Relaxed structures: Fm-3m ZrN(100) on Pm-3n W(100)

5 cells of ZrN(100) on 2 of W(100), with [031] along [011]; the film is strained by −1.6% and −1.6% in the plane and +0.7% along its normal. The learned potential PET-MAD placed the film on the substrate, for up to three pairs of terminations. DFT then relaxed up to 6 Å on each side of the interface, with the rest of the substrate held and the rest of the film rigid, and the same atoms of each slab alone.

The interface (30 N, 40 W and 30 Zr atoms), relaxed in r2SCAN+rVV10:
100
Lattice="5.037 5.037 0 -5.037 5.037 0 0 0 38.4" pbc="T T F"
W -0.005 2.516 6.576
W -0.005 7.553 6.576
W -5.035 5.037 7.54
W 0.002 5.037 7.54
W -2.515 3.786 7.78
W 2.522 3.786 7.78
W -2.516 6.285 7.779
W 2.521 6.285 7.779
W 0 2.517 8.956
W 0 7.554 8.956
W -2.518 2.519 10.227
W 2.519 2.519 10.227
W -3.785 5.037 10.205
W -1.247 5.035 10.206
W 1.252 5.037 10.205
W 3.79 5.035 10.206
W 0.001 2.517 11.492
W 0.001 7.554 11.492
W 0 0 12.732
W -2.518 3.778 12.732
W 2.519 3.778 12.732
W 0 5.037 12.732
W -2.518 6.296 12.732
W 2.519 6.296 12.732
W -0.004 2.495 14.065
W 0.023 7.577 14.07
W -1.232 5.029 15.137
W 2.536 2.555 15.15
W -3.778 5.026 15.187
W 1.279 5.058 15.203
W -2.5 2.5 15.27
W 3.793 5.048 15.316
W -0.014 2.461 16.706
W 0.034 7.647 16.733
W -2.473 6.283 17.35
W -0.034 5.026 17.543
W -2.472 3.734 17.566
W 2.518 3.724 17.589
W 2.477 6.224 17.935
W -4.89 5.042 17.978
Zr -0.463 2.35 19.837
Zr -2.478 6.254 20.083
N -4.583 5.287 20.209
N 2.534 6.283 20.235
Zr 1.468 8.253 20.182
Zr 3.504 4.24 20.279
Zr 0.516 5.264 20.257
N 1.506 3.227 20.431
N -1.534 4.236 20.429
N -0.504 7.265 20.489
Zr -4.533 5.283 22.546
N -0.502 2.242 22.567
Zr 1.505 3.232 22.602
Zr -1.512 4.249 22.597
N 3.525 4.261 22.584
N 0.514 5.268 22.582
N -2.521 6.263 22.563
Zr 2.538 6.294 22.565
Zr -0.513 7.274 22.627
N 1.509 8.294 22.559
Zr -0.499 2.247 24.921
N 1.516 3.254 24.921
N -1.506 4.261 24.921
Zr 3.531 4.261 24.921
N -4.529 5.269 24.921
Zr 0.508 5.269 24.921
Zr -2.514 6.276 24.921
N 2.523 6.276 24.921
N -0.499 7.284 24.921
Zr 1.516 8.291 24.921
N -0.499 2.247 27.227
Zr 1.516 3.254 27.227
Zr -1.506 4.261 27.227
N 3.531 4.261 27.227
Zr -4.529 5.269 27.227
N 0.508 5.269 27.227
N -2.514 6.276 27.227
Zr 2.523 6.276 27.227
Zr -0.499 7.284 27.227
N 1.516 8.291 27.227
Zr -0.501 2.245 29.514
N 1.517 3.252 29.548
N -1.506 4.259 29.548
Zr 3.529 4.26 29.514
N -4.528 5.267 29.548
Zr 0.507 5.267 29.514
Zr -2.515 6.275 29.514
N 2.524 6.274 29.548
N -0.498 7.282 29.548
Zr 1.514 8.29 29.514
Zr 1.516 3.254 31.714
Zr -1.506 4.261 31.714
Zr -4.529 5.268 31.714
Zr 2.523 6.276 31.714
Zr -0.499 7.283 31.714
N -0.497 2.246 31.931
N 3.533 4.261 31.931
N 0.51 5.268 31.931
N -2.512 6.276 31.931
N 1.518 8.29 31.931

The strained slab of Fm-3m ZrN(100) alone (30 N and 30 Zr atoms), relaxed in r2SCAN+rVV10:
60
Lattice="5.037 5.037 0 -5.037 5.037 0 0 0 25.6" pbc="T T F"
N 1.729 3.307 6.991
N -1.293 4.315 6.991
N -4.315 5.322 6.991
N 2.736 6.33 6.991
N -0.286 7.337 6.991
Zr -0.286 2.3 7.144
Zr -3.308 3.307 7.144
Zr 3.744 4.315 7.144
Zr 0.722 5.322 7.144
Zr -2.301 6.33 7.144
N -0.286 2.3 9.315
N -3.308 3.307 9.315
N 3.744 4.315 9.316
N 0.722 5.322 9.315
N -2.301 6.33 9.315
Zr 1.729 3.307 9.369
Zr -1.293 4.315 9.369
Zr -4.316 5.322 9.37
Zr 2.736 6.33 9.369
Zr -0.286 7.337 9.37
Zr -0.286 2.3 11.647
Zr -3.308 3.307 11.647
N 1.729 3.307 11.647
N -1.293 4.315 11.647
Zr 3.744 4.315 11.647
N -4.316 5.322 11.647
Zr 0.721 5.322 11.647
Zr -2.301 6.33 11.647
N 2.736 6.33 11.647
N -0.286 7.337 11.647
N -0.286 2.3 13.954
N -3.308 3.307 13.954
Zr 1.729 3.307 13.954
Zr -1.293 4.315 13.954
N 3.744 4.315 13.954
Zr -4.316 5.322 13.954
N 0.721 5.322 13.954
N -2.301 6.33 13.954
Zr 2.736 6.33 13.954
Zr -0.286 7.337 13.954
Zr -0.288 2.299 16.24
Zr 3.742 4.313 16.24
Zr 0.72 5.321 16.24
Zr -2.302 6.328 16.24
Zr 1.727 8.343 16.24
N 1.73 3.305 16.274
N -1.293 4.313 16.274
N -4.315 5.32 16.274
N 2.737 6.328 16.274
N -0.285 7.335 16.274
Zr 1.729 3.307 18.441
Zr -1.294 4.314 18.441
Zr -4.316 5.322 18.441
Zr 2.736 6.329 18.441
Zr -0.286 7.337 18.441
N -0.284 2.299 18.657
N -3.306 3.307 18.657
N 3.746 4.314 18.657
N 0.723 5.322 18.657
N -2.299 6.329 18.657

The interface (30 N, 40 W and 30 Zr atoms), relaxed in r2SCAN+rVV10:
100
Lattice="5.037 5.037 0 -5.037 5.037 0 0 0 38.4" pbc="T T F"
W -2.518 2.518 6.847
W -2.518 7.556 6.847
W -3.766 5.031 6.971
W -1.25 5.04 6.968
W 1.271 5.031 6.971
W 3.787 5.04 6.968
W 0 2.517 7.831
W 0 7.554 7.831
W -2.516 3.767 9.299
W 2.521 3.767 9.299
W -5.035 5.037 9.305
W 0.002 5.037 9.305
W -2.519 6.304 9.299
W 2.518 6.304 9.299
W 0.001 2.518 10.472
W 0.001 7.555 10.472
W -2.519 2.519 11.775
W 2.519 2.519 11.775
W -3.778 5.037 11.775
W -1.259 5.037 11.775
W 1.259 5.037 11.775
W 3.778 5.037 11.775
W 0.001 2.537 13.027
W -0.002 7.536 13.027
W 0 -0.001 14.198
W -2.516 3.77 14.297
W 2.507 3.77 14.264
W -0.001 5.037 14.303
W -2.509 6.303 14.264
W 2.514 6.303 14.296
W -0.04 2.526 15.585
W 0.038 7.546 15.584
W -3.698 4.937 16.564
W 3.695 5.134 16.562
W 2.516 2.517 16.788
W -1.225 4.91 16.801
W 1.222 5.163 16.802
W 2.516 7.553 17.454
W 0.356 1.698 18.018
W -0.363 8.372 18.018
Zr -0.51 3.591 19.827
Zr -3.459 4.539 19.801
Zr 3.452 5.53 19.801
Zr 0.503 6.478 19.826
Zr 2.515 2.516 19.867
N 2.515 7.553 19.879
N 0.467 1.522 20.09
N 1.512 4.521 20.128
N -1.52 5.548 20.129
N -0.474 8.547 20.09
Zr 0.501 1.507 22.247
N -0.514 3.521 22.231
N -3.528 4.529 22.227
N 3.52 5.54 22.227
N 0.506 6.547 22.231
Zr 2.515 7.553 22.25
Zr -0.508 8.562 22.247
N 2.515 2.516 22.262
Zr 1.503 4.53 22.302
Zr -1.51 5.539 22.302
N 0.5 1.508 24.597
Zr 2.515 2.516 24.597
Zr -0.507 3.523 24.597
Zr -3.53 4.531 24.597
N 1.508 4.531 24.597
N -1.515 5.538 24.597
Zr 3.522 5.538 24.597
Zr 0.5 6.545 24.597
N 2.515 7.553 24.597
N -0.507 8.56 24.597
Zr 0.5 1.508 26.904
N 2.515 2.516 26.904
N -0.507 3.523 26.904
N -3.53 4.531 26.904
Zr 1.508 4.531 26.904
Zr -1.515 5.538 26.904
N 3.522 5.538 26.904
N 0.5 6.545 26.904
Zr 2.515 7.553 26.904
Zr -0.507 8.56 26.904
N 0.501 1.506 29.224
Zr 2.513 2.514 29.19
Zr -0.509 3.522 29.19
Zr -3.531 4.529 29.19
N 1.508 4.529 29.224
N -1.514 5.536 29.224
Zr 3.521 5.537 29.19
Zr 0.499 6.544 29.19
N 2.516 7.551 29.224
N -0.506 8.558 29.224
Zr 0.5 1.508 31.39
Zr 1.507 4.53 31.39
Zr -1.515 5.538 31.39
Zr 2.515 7.552 31.39
Zr -0.507 8.56 31.39
N -0.505 3.523 31.607
N -3.528 4.53 31.607
N 3.524 5.537 31.607
N 0.502 6.545 31.607
N -2.52 7.552 31.607
